Relaxed structures from a DFT study of C on Si's site next to interstitial Ni in Si (Fd-3m)

They can include metastable forms, forms that only their symmetry keeps from distorting, and reference structures, such as a clean host or a free molecule. Many lattices were held, and may come from another functional. Learned potentials proposed many of the starting structures, and made any amorphous part.

A supercell with the defect (1 C, 1 Ni and 63 Si atoms), relaxed in r2SCAN:
65
Lattice="10.8884 0 0 0 0 10.8885 0 -10.8885 0" pbc="T T T"
Si 6.129 -10.209 0.696
Si 3.414 -7.517 0.699
Si 8.878 -7.517 0.674
Si 0.68 -4.776 0.698
Si 6.091 -4.736 0.688
Si 8.868 -2.056 0.696
Si 3.184 -1.828 0.879
Si 0.897 -10.438 0.952
Si 10.28 -8.916 2.029
Si 2.052 -6.138 2.049
Si 7.489 -6.129 2.042
Si 4.69 -3.334 2.038
Si 7.496 -0.689 2.046
Si 4.71 -8.925 2.065
Si 10.29 -3.345 2.053
C 2.059 -0.687 2.126
Si 3.224 -10.406 3.268
Si 0.878 -1.865 3.259
Si 8.859 -10.209 3.397
Si 0.68 -7.502 3.402
Si 6.1 -7.519 3.411
Si 3.404 -4.758 3.406
Si 8.876 -4.741 3.403
Si 6.112 -2.047 3.403
Si 2.033 -8.905 4.716
Si 2.061 -3.347 4.726
Si 4.71 -0.699 4.729
Si 10.269 -0.668 4.709
Si 7.497 -8.85 4.761
Si 4.768 -6.121 4.761
Si 10.212 -6.132 4.758
Si 7.483 -3.403 4.757
Si 0.674 -10.205 6.132
Si 6.106 -10.212 6.09
Si 3.39 -7.495 6.091
Si 8.852 -7.492 6.134
Si 6.129 -4.768 6.134
Si 0.685 -4.746 6.092
Si 8.855 -2.025 6.088
Si 3.418 -2.06 6.158
Si 4.784 -8.816 7.443
Si 10.179 -3.415 7.444
Si 10.209 -8.851 7.505
Si 2.038 -6.113 7.493
Si 7.491 -6.128 7.489
Si 4.773 -3.415 7.517
Si 2.044 -0.676 7.477
Si 7.475 -0.676 7.493
Si 3.468 -10.168 8.825
Si 0.635 -2.11 8.836
Si 8.859 -10.212 8.879
Si 0.68 -7.501 8.878
Si 6.123 -7.478 8.852
Si 8.838 -4.76 8.851
Si 3.396 -4.738 8.898
Si 6.097 -2.041 8.895
Ni 1.622 -0.254 9.825
Si 2.051 -8.876 10.249
Si 7.483 -8.847 10.209
Si 4.757 -6.129 10.224
Si 10.208 -6.118 10.208
Si 7.487 -3.4 10.225
Si 2.018 -3.347 10.28
Si 4.712 -0.664 10.274
Si 10.24 -0.693 10.256

A supercell with the defect (1 C, 1 Ni and 63 Si atoms), relaxed in HSE06:
65
Lattice="10.8884 0 0 0 0 10.8885 0 -10.8885 0" pbc="T T T"
Si 6.13 -10.21 0.697
Si 3.417 -7.513 0.702
Si 8.879 -7.518 0.674
Si 0.681 -4.776 0.698
Si 6.091 -4.736 0.689
Si 8.864 -2.06 0.702
Si 0.894 -10.436 0.95
Si 3.187 -1.83 0.881
Si 10.28 -8.915 2.031
Si 7.489 -6.129 2.042
Si 4.691 -3.333 2.04
Si 7.496 -0.689 2.049
Si 4.71 -8.926 2.066
Si 2.052 -6.137 2.05
Si 10.292 -3.345 2.055
C 2.059 -0.688 2.114
Si 3.219 -10.41 3.26
Si 0.882 -1.861 3.252
Si 8.859 -10.209 3.399
Si 0.68 -7.502 3.403
Si 6.1 -7.52 3.411
Si 3.405 -4.758 3.407
Si 8.876 -4.742 3.404
Si 6.112 -2.047 3.405
Si 2.032 -8.908 4.713
Si 2.062 -3.344 4.723
Si 4.707 -0.698 4.726
Si 10.273 -0.668 4.707
Si 7.498 -8.851 4.762
Si 4.768 -6.121 4.761
Si 10.212 -6.132 4.76
Si 7.484 -3.403 4.758
Si 0.676 -10.207 6.132
Si 6.104 -10.212 6.089
Si 3.39 -7.497 6.089
Si 8.853 -7.494 6.137
Si 6.129 -4.769 6.136
Si 0.686 -4.744 6.09
Si 8.856 -2.025 6.088
Si 3.418 -2.061 6.158
Si 4.784 -8.816 7.444
Si 10.18 -3.414 7.445
Si 10.211 -8.854 7.507
Si 2.039 -6.113 7.491
Si 7.492 -6.129 7.489
Si 4.774 -3.415 7.517
Si 2.047 -0.677 7.476
Si 7.475 -0.676 7.491
Si 3.469 -10.167 8.827
Si 0.634 -2.111 8.838
Si 8.859 -10.215 8.881
Si 0.682 -7.5 8.878
Si 6.123 -7.478 8.852
Si 8.839 -4.761 8.851
Si 3.395 -4.738 8.898
Si 6.097 -2.041 8.896
Ni 1.596 -0.233 9.811
Si 7.483 -8.847 10.21
Si 4.758 -6.128 10.223
Si 10.209 -6.119 10.208
Si 7.487 -3.401 10.224
Si 2.056 -8.869 10.253
Si 2.019 -3.347 10.281
Si 4.712 -0.663 10.276
Si 10.231 -0.699 10.262

A supercell with the defect (1 C, 1 Ni and 63 Si atoms), relaxed in PBEsol:
65
Lattice="10.8884 0 0 0 0 10.8885 0 -10.8885 0" pbc="T T T"
Si 6.119 -10.2 0.698
Si 3.412 -7.522 0.695
Si 8.874 -7.514 0.675
Si 0.677 -4.764 0.697
Si 6.084 -4.73 0.687
Si 8.874 -2.046 0.689
Si 3.137 -1.78 0.878
Si 0.919 -10.459 0.962
Si 10.281 -8.925 2.013
Si 2.051 -6.134 2.04
Si 7.483 -6.123 2.044
Si 4.662 -3.314 2.005
Si 7.494 -0.684 2.039
Si 4.703 -8.921 2.078
Si 10.29 -3.332 2.057
C 2.057 -0.675 2.163
Si 3.22 -10.402 3.287
Si 0.878 -1.857 3.268
Si 8.861 -10.207 3.394
Si 0.678 -7.506 3.388
Si 6.097 -7.515 3.416
Si 3.402 -4.748 3.393
Si 8.874 -4.735 3.401
Si 6.096 -2.043 3.381
Si 2.027 -8.898 4.723
Si 10.212 -6.138 4.747
Si 7.465 -3.397 4.741
Si 2.059 -3.346 4.725
Si 4.713 -0.697 4.732
Si 10.269 -0.665 4.715
Si 7.501 -8.848 4.76
Si 4.764 -6.107 4.757
Si 0.672 -10.203 6.144
Si 6.118 -10.216 6.091
Si 3.385 -7.48 6.087
Si 8.854 -7.49 6.134
Si 0.688 -4.76 6.087
Si 6.127 -4.761 6.134
Si 8.838 -2.023 6.077
Si 3.416 -2.059 6.158
Si 4.793 -8.803 7.425
Si 10.158 -3.434 7.417
Si 10.206 -8.848 7.509
Si 2.037 -6.116 7.51
Si 7.49 -6.125 7.484
Si 4.77 -3.413 7.519
Si 2.044 -0.678 7.485
Si 7.481 -0.677 7.507
Si 3.472 -10.155 8.803
Si 6.125 -7.476 8.848
Si 0.614 -2.12 8.796
Si 8.88 -10.218 8.893
Si 0.685 -7.521 8.895
Si 8.836 -4.763 8.852
Si 3.39 -4.724 8.907
Si 6.087 -2.036 8.903
Ni 1.782 -0.426 9.913
Si 7.484 -8.849 10.208
Si 4.755 -6.128 10.222
Si 10.211 -6.12 10.21
Si 7.487 -3.395 10.225
Si 2.054 -8.918 10.259
Si 1.996 -3.321 10.265
Si 10.284 -0.702 10.253
Si 4.695 -0.649 10.269

A supercell with the defect (1 C, 1 Ni and 63 Si atoms), relaxed in RPBE:
65
Lattice="10.8884 0 0 0 0 10.8885 0 -10.8885 0" pbc="T T T"
Si 6.118 -10.2 0.697
Si 3.412 -7.516 0.695
Si 8.873 -7.513 0.677
Si 0.676 -4.764 0.696
Si 6.085 -4.73 0.687
Si 8.869 -2.048 0.691
Si 3.147 -1.791 0.878
Si 0.908 -10.447 0.96
Si 10.277 -8.919 2.02
Si 2.049 -6.132 2.04
Si 7.483 -6.123 2.044
Si 4.668 -3.317 2.009
Si 7.492 -0.683 2.039
Si 4.704 -8.918 2.075
Si 10.286 -3.335 2.058
C 2.054 -0.675 2.165
Si 3.225 -10.396 3.29
Si 0.871 -1.862 3.274
Si 8.859 -10.208 3.394
Si 0.68 -7.503 3.392
Si 6.098 -7.514 3.413
Si 3.4 -4.748 3.393
Si 8.873 -4.736 3.401
Si 6.098 -2.042 3.384
Si 2.029 -8.897 4.725
Si 10.211 -6.136 4.749
Si 7.467 -3.397 4.743
Si 2.057 -3.349 4.727
Si 4.715 -0.695 4.732
Si 10.263 -0.667 4.717
Si 7.5 -8.847 4.759
Si 4.763 -6.108 4.755
Si 0.671 -10.202 6.141
Si 6.12 -10.216 6.091
Si 3.386 -7.481 6.088
Si 8.854 -7.49 6.133
Si 0.688 -4.76 6.088
Si 6.125 -4.761 6.132
Si 8.838 -2.024 6.08
Si 3.417 -2.059 6.153
Si 4.799 -8.8 7.424
Si 10.158 -3.436 7.419
Si 10.206 -8.848 7.509
Si 2.037 -6.117 7.508
Si 7.489 -6.125 7.483
Si 4.769 -3.412 7.517
Si 2.045 -0.678 7.476
Si 7.481 -0.677 7.507
Si 3.476 -10.149 8.798
Si 0.613 -2.123 8.794
Si 8.879 -10.219 8.892
Si 0.685 -7.519 8.893
Si 6.128 -7.475 8.85
Si 8.834 -4.765 8.852
Si 3.39 -4.727 8.904
Si 6.088 -2.036 8.9
Ni 1.798 -0.439 9.917
Si 7.485 -8.85 10.21
Si 4.755 -6.127 10.222
Si 10.211 -6.121 10.211
Si 7.485 -3.396 10.224
Si 2.058 -8.909 10.258
Si 1.998 -3.328 10.263
Si 10.275 -0.705 10.254
Si 4.697 -0.648 10.264
